Relaxed crystal structures

Li2Sb (P-62m), relaxed in PBE:
{"group": "P-62m", "cell": {"a": 7.928, "c": 3.262}, "sites": [["Li", "3f", 0.3698, 0, 0], ["Li", "3g", 0.7081, 0, 0.5], ["Sb", "1a", 0, 0, 0], ["Sb", "2d", "1/3", "2/3", 0.5]]}

Li3Sb (P63/mmc), relaxed in PBE:
{"group": "P6_3/mmc", "cell": {"a": 4.68, "c": 8.326}, "sites": [["Sb", "2c", "1/3", "2/3", 0.25], ["Li", "2b", 0, 0, 0.25], ["Li", "4f", "1/3", "2/3", 0.5877]]}

Li7Sb2 (P-3m1), relaxed in PBE:
{"group": "P-3m1", "cell": {"a": 4.628, "c": 8.502}, "sites": [["Sb", "2d", "1/3", "2/3", 0.2283], ["Li", "1a", 0, 0, 0], ["Li", "2c", 0, 0, 0.3215], ["Li", "2d", "1/3", "2/3", 0.5606], ["Li", "2d", "1/3", "2/3", 0.8904]]}

LiSb (P21/c), relaxed in PBE:
{"group": "P2_1/c", "cell": {"a": 6.151, "b": 5.751, "c": 12.117, "beta": 117.68}, "sites": [["Sb", "4e", 0.2762, 0.9658, 0.3103], ["Sb", "4e", 0.2734, 0.1824, 0.0948], ["Li", "4e", 0.2691, 0.4518, 0.3593], ["Li", "4e", 0.2226, 0.6772, 0.0909]]}

Li3Sb (Pm-3n), relaxed in PBE:
{"group": "Pm-3n", "cell": {"a": 5.238}, "sites": [["Sb", "2a", 0, 0, 0], ["Li", "6c", 0.25, 0, 0.5]]}
